Relaxed surfaces of Cs5Y6Se12Cu (P321)

Miller indices refer to the conventional cell with roughly a = 7.2 Å, c = 33.5 Å. A slab's termination, or an adsorbate's site, needn't be the most stable one. Unless it was free, the lattice is the bulk crystal's, which may come from another functional.

A (11-21) slab (30 Cs, 6 Cu, 72 Se and 36 Y atoms), relaxed in r2SCAN+rVV10 with the first 66 atoms held:
144
Lattice="12.5493 0 0 6.2747 33.7492 0 0 0 29.634" pbc="T T F"
Cs 6.282 24.169 12.44
Cs 10.451 24.169 12.439
Cs 14.641 24.168 12.452
Se 2.092 4.536 12.753
Se 6.275 4.536 12.753
Se 10.458 4.532 12.753
Se 6.275 29.87 13.059
Se 10.458 29.87 13.059
Se 14.641 29.87 13.059
Y 4.22 19.895 13.175
Y 8.367 19.888 13.239
Y 12.512 19.895 13.175
Se 2.092 9.696 13.31
Se 6.275 9.698 13.31
Se 10.458 9.712 13.312
Se 4.183 1.287 13.617
Se 8.366 1.287 13.617
Se 12.549 1.287 13.617
Cu 10.458 13.084 13.676
Cs 6.275 15.514 13.938
Y 8.366 28.18 14.092
Y 12.549 28.18 14.091
Y 16.733 28.18 14.091
Cs 4.183 6.987 14.241
Cs 8.373 6.989 14.228
Cs 12.542 6.989 14.229
Cu 14.641 17.943 14.201
Se 6.275 21.329 14.566
Se 10.458 21.331 14.566
Se 14.641 21.315 14.565
Se 8.415 12.728 14.832
Se 12.508 12.729 14.82
Se 4.176 12.72 14.904
Y 2.091 2.717 14.986
Y 6.275 2.717 14.986
Y 10.458 2.717 14.987
Se 6.275 26.491 15.124
Se 10.458 26.491 15.124
Se 14.641 26.495 15.124
Se 4.134 18.044 15.406
Se 12.591 18.046 15.393
Se 8.374 18.037 15.478
Cs 6.275 32.194 15.739
Cs 10.458 32.194 15.739
Cs 14.641 32.194 15.739
Y 2.054 11.008 15.859
Y 6.312 11.008 15.86
Y 10.457 11.001 15.924
Cs 12.557 23.78 16.041
Cs 16.725 23.78 16.041
Cs 8.366 23.779 16.053
Se 4.183 4.143 16.354
Se 8.366 4.147 16.355
Se 12.549 4.147 16.355
Se 8.366 29.481 16.661
Se 12.549 29.481 16.661
Se 16.732 29.481 16.661
Y 6.237 19.506 16.777
Y 10.495 19.506 16.776
Y 14.641 19.499 16.841
Se 4.183 9.323 16.914
Se 8.366 9.307 16.912
Se 12.549 9.309 16.912
Se 2.092 0.898 17.219
Se 6.275 0.898 17.219
Se 10.458 0.898 17.219
Se 12.663 18.976 8.233
Cs 6.275 33.039 8.349
Cs 10.458 33.038 8.349
Cs 14.641 33.038 8.349
Se 8.327 18.789 8.388
Se 8.367 30.257 9.394
Se 12.549 30.256 9.394
Se 16.732 30.256 9.393
Y 10.534 19.929 9.681
Y 14.369 20.143 9.894
Y 6.554 20.218 9.86
Se 2.092 1.77 9.996
Se 6.274 1.77 9.995
Se 10.458 1.77 9.995
Cs 12.661 15.601 10.254
Se 4.182 21.503 10.629
Y 10.458 28.75 10.573
Y 6.275 28.752 10.573
Y 14.64 28.751 10.573
Cu 8.41 18.09 10.663
Se 14.627 12.683 10.99
Se 8.492 21.702 10.977
Se 12.459 21.696 10.976
Se 6.239 12.947 11.286
Se 10.455 12.981 11.328
Y 4.183 2.977 11.468
Y 8.366 2.975 11.468
Y 12.55 2.975 11.468
Se 8.363 26.96 11.456
Se 12.553 26.958 11.457
Se 16.733 26.954 11.457
Se 10.422 18.275 11.921
Se 14.655 18.329 11.891
Se 6.326 18.383 11.857
Cs 8.367 32.595 12.089
Cs 12.549 32.594 12.088
Cs 16.732 32.594 12.088
Y 4.167 11.546 12.34
Y 8.269 11.51 12.334
Y 12.615 11.458 12.329
Cu 4.18 12.612 17.291
Cs 12.476 15.105 17.513
Cu 8.999 17.157 17.463
Y 6.278 27.67 17.584
Y 10.457 27.664 17.585
Y 14.636 27.671 17.584
Cs 2.109 6.541 17.823
Cs 6.258 6.543 17.825
Cs 10.456 6.57 17.934
Se 8.252 20.952 18.033
Se 12.643 20.96 18.086
Se 4.182 20.711 18.253
Y 4.184 2.439 18.481
Y 8.366 2.443 18.481
Y 12.55 2.443 18.481
Se 6.177 12.231 18.554
Se 14.725 12.237 18.568
Se 16.732 26.166 18.745
Se 10.466 12.29 18.789
Se 8.364 26.177 18.762
Se 12.55 26.173 18.758
Se 10.58 17.623 18.921
Y 8.152 10.412 19.35
Y 4.193 10.318 19.432
Y 12.756 10.378 19.361
Cs 10.439 23.234 19.716
Cs 6.263 23.318 19.756
Cs 14.65 23.347 19.771
Se 2.091 3.639 19.988
Se 6.277 3.639 19.988
Se 10.459 3.65 19.996
Se 2.109 8.803 20.6
Se 6.273 8.811 20.599
Cu 10.463 11.216 20.791
Se 10.462 8.963 20.888
Cs 4.188 5.998 21.628
Cs 8.345 5.992 21.664
Cs 12.576 5.987 21.668

A (11-21) slab (50 Cs, 10 Cu, 120 Se and 60 Y atoms), relaxed in r2SCAN+rVV10 with the first 66 atoms held:
240
Lattice="12.5493 0 0 6.2747 33.7492 0 0 0 36.8375" pbc="T T F"
Cs 12.557 23.78 16.041
Cs 16.725 23.78 16.041
Cs 8.366 23.779 16.053
Se 4.183 4.143 16.354
Se 8.366 4.147 16.355
Se 12.549 4.147 16.355
Se 8.366 29.481 16.661
Se 12.549 29.481 16.661
Se 16.732 29.481 16.661
Y 6.237 19.506 16.777
Y 10.495 19.506 16.776
Y 14.641 19.499 16.841
Se 4.183 9.323 16.914
Se 8.366 9.307 16.912
Se 12.549 9.309 16.912
Se 2.092 0.898 17.219
Se 6.275 0.898 17.219
Se 10.458 0.898 17.219
Cu 4.183 12.695 17.278
Cs 12.549 15.125 17.54
Y 6.274 27.792 17.693
Y 10.458 27.792 17.693
Y 14.641 27.792 17.694
Cs 2.099 6.6 17.83
Cs 6.267 6.6 17.83
Cs 10.458 6.598 17.842
Cu 8.366 17.554 17.802
Se 4.183 20.942 18.168
Se 8.366 20.926 18.166
Se 12.549 20.941 18.168
Se 6.233 12.34 18.421
Se 14.69 12.339 18.434
Se 10.45 12.331 18.506
Y 4.183 2.328 18.588
Y 8.366 2.328 18.587
Y 12.55 2.328 18.587
Se 8.366 26.106 18.726
Se 12.549 26.102 18.725
Se 16.732 26.102 18.725
Se 6.316 17.657 18.995
Se 10.409 17.655 19.008
Se 14.648 17.648 19.08
Cs 8.366 31.805 19.341
Cs 12.549 31.805 19.341
Cs 16.732 31.805 19.341
Y 4.183 10.612 19.525
Y 8.329 10.619 19.461
Y 12.587 10.619 19.461
Cs 6.282 23.391 19.643
Cs 10.451 23.391 19.643
Cs 14.641 23.39 19.655
Se 2.092 3.758 19.957
Se 6.275 3.758 19.957
Se 10.458 3.754 19.956
Se 6.275 29.092 20.263
Se 10.458 29.092 20.263
Se 14.641 29.092 20.263
Y 4.22 19.117 20.378
Y 8.367 19.11 20.443
Y 12.512 19.117 20.379
Se 2.092 8.918 20.514
Se 6.275 8.92 20.514
Se 10.458 8.934 20.515
Se 4.183 0.509 20.82
Se 8.366 0.509 20.82
Se 12.549 0.509 20.82
Cs 6.276 33.016 8.244
Cs 10.458 33.014 8.244
Cs 14.64 33.015 8.244
Se 12.65 18.933 8.251
Se 8.355 18.64 8.472
Se 8.371 30.329 9.415
Se 12.549 30.329 9.415
Se 16.735 30.335 9.414
Y 10.534 19.847 9.748
Y 6.583 20.102 9.903
Se 2.09 1.604 9.964
Se 6.273 1.603 9.964
Se 10.457 1.605 9.963
Y 14.344 20.042 9.957
Cs 12.645 15.628 10.165
Se 4.183 21.397 10.56
Y 6.277 28.882 10.63
Y 10.46 28.873 10.63
Y 14.644 28.882 10.629
Cu 8.432 17.996 10.765
Se 14.599 12.822 11.047
Se 8.514 21.634 10.986
Se 12.446 21.615 11.037
Se 6.248 13.056 11.306
Se 8.361 27.057 11.416
Se 12.561 27.057 11.416
Se 16.735 27.06 11.409
Y 4.181 2.775 11.463
Y 8.364 2.774 11.463
Y 12.548 2.776 11.463
Se 10.438 13.224 11.52
Se 10.441 18.221 12.014
Se 6.358 18.34 11.952
Se 14.615 18.259 11.984
Cs 6.252 24.243 12.017
Cs 14.681 24.24 12.022
Cs 10.466 24.314 12.138
Cs 8.367 32.583 12.146
Cs 12.549 32.582 12.147
Cs 16.733 32.585 12.146
Y 12.596 11.645 12.442
Y 4.152 11.707 12.401
Y 8.276 11.704 12.471
Se 2.09 4.369 12.623
Se 6.272 4.367 12.622
Se 10.454 4.368 12.622
Y 4.205 19.861 13.193
Se 6.275 29.925 13.178
Se 10.458 29.921 13.176
Se 14.644 29.926 13.178
Se 2.097 9.791 13.315
Se 6.241 9.814 13.289
Se 10.437 9.808 13.27
Y 12.49 19.845 13.295
Y 8.411 19.855 13.329
Se 4.182 1.199 13.727
Se 8.366 1.199 13.727
Se 12.548 1.2 13.727
Cs 4.18 7.04 13.837
Cs 8.353 7.047 13.81
Cs 12.537 7.04 13.819
Cu 10.45 13.271 13.865
Cs 6.317 15.436 13.952
Y 16.734 28.149 14.09
Y 8.364 28.151 14.092
Y 12.554 28.153 14.091
Cu 14.635 17.838 14.302
Se 6.255 21.344 14.494
Se 14.66 21.324 14.498
Se 10.468 21.351 14.569
Y 2.09 2.746 14.986
Y 6.275 2.746 14.986
Y 10.457 2.747 14.987
Se 4.146 12.827 14.973
Se 12.51 12.785 14.994
Se 8.428 12.806 15.071
Se 6.275 26.465 15.083
Se 10.459 26.476 15.096
Se 14.642 26.468 15.082
Se 4.154 18.042 15.401
Se 8.374 18.029 15.49
Se 12.589 18.015 15.457
Y 2.06 10.984 15.826
Y 6.295 10.991 15.822
Cs 6.275 32.186 15.816
Cs 10.458 32.185 15.815
Cs 14.641 32.185 15.817
Y 10.458 10.944 15.861
Cu 10.45 12.35 20.858
Cs 6.167 14.791 21.072
Cs 4.184 6.203 21.311
Cs 8.374 6.209 21.315
Cs 12.541 6.205 21.31
Y 8.365 27.434 21.294
Y 12.553 27.432 21.295
Y 16.733 27.428 21.296
Cu 14.667 17.226 21.425
Se 6.259 20.62 21.7
Se 14.662 20.647 21.657
Se 10.459 20.512 21.751
Se 8.419 11.976 22.076
Se 12.486 11.964 22.066
Y 2.086 1.912 22.155
Y 6.279 1.912 22.155
Y 10.457 1.915 22.158
Se 4.16 11.973 22.157
Se 6.273 25.666 22.224
Se 10.461 25.682 22.214
Se 14.644 25.664 22.229
Se 8.129 17.304 22.602
Se 4.123 17.382 22.695
Se 12.673 17.385 22.683
Y 10.448 10.246 23.046
Y 2.043 10.255 22.974
Y 6.309 10.267 22.982
Cs 8.404 22.982 23.189
Cs 12.512 22.974 23.219
Cs 16.741 22.987 23.31
Cs 6.273 31.351 23.336
Cs 10.459 31.352 23.336
Cs 14.643 31.351 23.336
Se 4.183 3.445 23.44
Se 8.379 3.471 23.457
Se 12.534 3.471 23.457
Y 14.657 19.08 23.934
Se 4.174 8.481 23.953
Se 8.367 8.477 23.998
Se 12.534 8.465 23.989
Y 6.288 19.016 23.956
Se 8.369 28.544 23.968
Se 12.552 28.544 23.968
Se 16.734 28.542 23.963
Y 10.541 18.848 24.246
Cu 4.174 11.837 24.511
Cu 8.95 16.504 24.532
Se 2.085 0.282 24.556
Se 6.279 0.282 24.556
Se 10.457 0.284 24.562
Cs 12.531 14.452 24.723
Y 6.281 26.722 24.761
Y 10.461 26.717 24.759
Y 14.641 26.722 24.765
Cs 2.11 5.794 24.961
Cs 6.252 5.798 24.959
Cs 10.45 5.84 25.108
Se 8.315 20.307 25.33
Se 12.645 20.3 25.426
Se 4.2 20.159 25.456
Y 4.182 1.868 25.687
Y 8.366 1.877 25.692
Y 12.546 1.877 25.693
Se 2.151 11.424 25.696
Se 6.184 11.418 25.694
Se 10.466 11.512 25.852
Se 8.371 25.257 25.959
Se 12.552 25.261 25.971
Se 16.738 25.296 26.006
Se 10.435 16.803 26.142
Y 8.166 9.607 26.443
Y 12.725 9.573 26.443
Y 4.183 9.49 26.501
Cs 10.452 22.529 27.099
Cs 6.286 22.557 27.112
Cs 14.67 22.588 27.149
Se 2.09 3.056 27.207
Se 6.273 3.059 27.204
Se 10.456 3.057 27.233
Se 2.091 8.046 27.72
Se 6.271 8.049 27.718
Cu 10.458 10.501 27.882
Se 10.451 8.247 28.028
Cs 4.182 5.342 28.89
Cs 8.339 5.34 28.925
Cs 12.571 5.336 28.927

A (21-30) slab (50 Cs, 10 Cu, 120 Se and 60 Y atoms), relaxed in r2SCAN+rVV10 with the first 112 atoms held:
240
Lattice="19.1694 0 0 0 33.5542 0 0 0 30.6041" pbc="T T F"
Cs 9.585 0 12.933
Se 3.195 2.598 12.933
Y 15.974 4.167 12.934
Se 9.585 5.732 12.933
Cs 3.194 8.333 12.941
Se 9.585 10.942 12.933
Cu 9.585 14.334 12.933
Se 3.15 19.451 12.904
Y 16.015 21.051 12.919
Se 9.585 22.628 12.933
Cs 3.189 25.222 12.928
Se 9.585 27.819 12.933
Y 15.975 29.387 12.933
Se 3.195 30.956 12.933
Y 15.966 12.503 12.976
Se 3.178 14.103 12.983
Cs 13.692 0 13.724
Se 7.303 2.598 13.724
Y 0.912 4.167 13.723
Se 13.692 5.736 13.724
Cs 7.31 8.333 13.721
Se 13.692 10.926 13.724
Y 0.88 12.503 13.695
Se 7.355 14.103 13.713
Cu 13.692 19.22 13.724
Se 13.692 22.612 13.724
Cs 7.301 25.222 13.732
Se 13.692 27.823 13.724
Y 0.913 29.387 13.724
Se 7.303 30.956 13.724
Se 7.3 19.451 13.777
Y 0.905 21.051 13.766
Cs 17.8 0 14.514
Se 11.41 2.598 14.514
Y 5.021 4.167 14.514
Se 17.8 5.736 14.514
Cs 11.404 8.333 14.509
Se 17.8 10.927 14.514
Y 5.062 12.503 14.501
Se 11.376 14.103 14.474
Cs 17.8 16.777 14.514
Se 11.458 19.451 14.49
Y 4.988 21.051 14.486
Se 17.8 22.627 14.514
Cs 11.418 25.222 14.512
Se 17.8 27.819 14.514
Y 5.02 29.387 14.514
Se 11.41 30.956 14.514
Cs 2.738 0 15.305
Se 15.518 2.598 15.305
Y 9.128 4.167 15.305
Se 2.738 5.732 15.305
Cs 15.517 8.333 15.313
Se 2.738 10.942 15.305
Y 9.12 12.503 15.347
Cu 2.738 14.334 15.305
Se 15.474 19.451 15.276
Y 9.169 21.051 15.29
Se 2.738 22.628 15.305
Cs 15.512 25.222 15.299
Se 2.738 27.819 15.305
Y 9.129 29.387 15.305
Se 15.518 30.956 15.305
Se 15.501 14.103 15.355
Cs 6.846 0 16.095
Se 0.456 2.598 16.095
Y 13.236 4.167 16.095
Se 6.846 5.736 16.095
Cs 0.464 8.333 16.092
Se 6.846 10.926 16.095
Y 13.204 12.503 16.067
Se 0.508 14.103 16.085
Cu 6.846 19.22 16.095
Se 0.454 19.451 16.148
Y 13.228 21.051 16.138
Se 6.846 22.612 16.095
Cs 0.455 25.222 16.103
Se 6.846 27.823 16.095
Y 13.236 29.387 16.096
Se 0.456 30.956 16.095
Se 4.529 14.103 16.846
Cs 10.954 0 16.886
Se 4.564 2.598 16.886
Y 17.344 4.167 16.886
Se 10.954 5.736 16.886
Cs 4.558 8.333 16.881
Se 10.954 10.927 16.886
Y 17.385 12.503 16.872
Cs 10.954 16.777 16.886
Se 4.611 19.451 16.862
Y 17.311 21.051 16.858
Se 10.954 22.627 16.886
Cs 4.572 25.222 16.883
Se 10.954 27.819 16.886
Y 17.343 29.387 16.885
Se 4.564 30.956 16.886
Se 8.627 19.451 17.648
Cs 15.062 0 17.676
Se 8.672 2.598 17.676
Y 2.282 4.167 17.677
Se 15.062 5.732 17.676
Cs 8.671 8.333 17.684
Se 15.062 10.942 17.676
Y 2.273 12.503 17.719
Se 8.655 14.103 17.727
Cu 15.062 14.334 17.676
Y 2.323 21.051 17.662
Se 15.062 22.628 17.676
Cs 8.666 25.222 17.671
Se 15.062 27.819 17.676
Y 2.283 29.387 17.676
Se 8.672 30.956 17.676
Cs 3.814 33.507 7.802
Se 16.737 13.766 8.232
Cs 8.231 33.52 8.742
Se 1.793 2.803 8.857
Se 1.76 30.738 8.873
Se 1.724 19.715 9.053
Y 14.578 12.37 9.335
Se 5.851 13.674 9.588
Cs 12.329 33.539 9.609
Se 5.967 2.585 9.688
Se 12.377 10.869 9.708
Se 5.975 19.8 9.696
Se 5.949 30.95 9.701
Y 18.413 12.459 9.951
Y 18.928 4.188 10.106
Y 18.813 21.166 10.133
Y 18.895 29.343 10.115
Cs 9.615 8.743 10.156
Se 10.083 20.006 10.309
Cs 16.394 33.534 10.318
Se 10.058 2.702 10.472
Se 16.639 5.585 10.473
Cu 16.361 14.439 10.502
Cs 11.844 17.005 10.471
Se 16.502 22.541 10.536
Se 16.571 27.996 10.473
Se 10.042 30.897 10.513
Y 3.714 3.949 10.614
Se 9.984 14.011 10.634
Y 3.738 20.96 10.647
Y 3.696 29.579 10.622
Se 16.394 10.774 10.665
Cs 14.248 25.236 10.784
Y 3.879 12.497 10.897
Cs 14.167 8.043 10.958
Se 1.424 11.121 11.005
Cs 1.438 33.545 11.107
Cu 1.406 19.159 11.321
Se 14.109 2.575 11.382
Y 7.741 3.965 11.429
Se 1.562 5.732 11.378
Y 7.691 12.692 11.407
Se 14.166 14.141 11.371
Y 7.743 20.931 11.426
Se 1.522 27.816 11.401
Y 7.749 29.544 11.434
Se 14.094 30.992 11.407
Se 14.125 19.503 11.468
Se 1.441 22.696 11.473
Cs 5.609 16.838 11.646
Cs 18.262 25.248 11.924
Se 5.528 5.683 12.023
Cs 18.401 8.244 11.966
Y 11.822 12.437 12.086
Se 18.184 14.148 12.064
Se 5.5 27.897 12.074
Cs 5.489 33.542 12.089
Se 18.295 2.505 12.159
Y 11.868 3.958 12.238
Se 5.567 10.845 12.17
Se 18.338 19.399 12.198
Y 11.782 20.959 12.174
Se 5.494 22.638 12.205
Y 11.846 29.571 12.228
Se 18.291 31.046 12.171
Y 6.413 4.366 18.399
Se 19.121 5.825 18.439
Se 0.033 10.96 18.406
Se 12.716 14.138 18.361
Cu 19.129 19.097 18.417
Y 6.328 21.276 18.39
Se 19.137 27.738 18.45
Y 6.406 29.213 18.371
Se 12.766 2.634 18.484
Se 19.148 22.711 18.464
Cs 12.749 25.216 18.59
Se 12.753 30.872 18.559
Cs 19.133 0 18.687
Cs 12.749 8.342 18.712
Y 6.263 12.377 18.706
Se 12.707 19.408 18.763
Y 10.288 21.218 19.077
Se 16.743 2.551 19.163
Y 10.514 4.303 19.177
Se 4.148 5.771 19.192
Y 10.402 12.313 19.21
Cs 3.89 16.75 19.159
Se 16.822 19.411 19.171
Se 4.162 27.789 19.211
Y 10.501 29.229 19.171
Se 16.724 30.961 19.216
Se 3.969 10.894 19.254
Se 16.703 13.976 19.283
Se 4.104 22.648 19.267
Cu 7.515 14.806 19.529
Cs 16.848 25.264 19.481
Cs 16.779 8.351 19.736
Cs 3.964 0.025 19.77
Y 14.39 12.551 19.783
Y 14.57 4.331 19.996
Se 1.615 19.51 20.04
Y 14.783 21.236 19.969
Y 14.562 29.193 19.988
Se 1.699 2.717 20.101
Se 8.218 5.655 20.106
Se 8.274 10.814 20.064
Se 8.174 22.609 20.108
Se 8.214 27.88 20.109
Se 1.683 30.797 20.138
Cs 1.766 8.417 20.272
Cs 1.853 25.287 20.288
Y 18.533 4.08 20.473
Y 18.557 21.027 20.523
Y 18.536 29.451 20.496
Se 5.759 14.259 20.742
Cu 12.28 20.251 20.838
Se 12.279 5.585 20.903
Se 12.315 27.802 20.927
Cs 5.929 8.293 21.047
Se 12.327 11.189 20.957
Cs 5.895 25.288 21.016
Se 12.306 22.485 21.178
Se 16.522 5.406 21.724
Se 16.509 28.04 21.746
Se 16.529 22.443 21.75
Cs 9.996 25.303 21.908
Cs 10.301 8.327 22.014
Cs 14.517 25.348 22.89
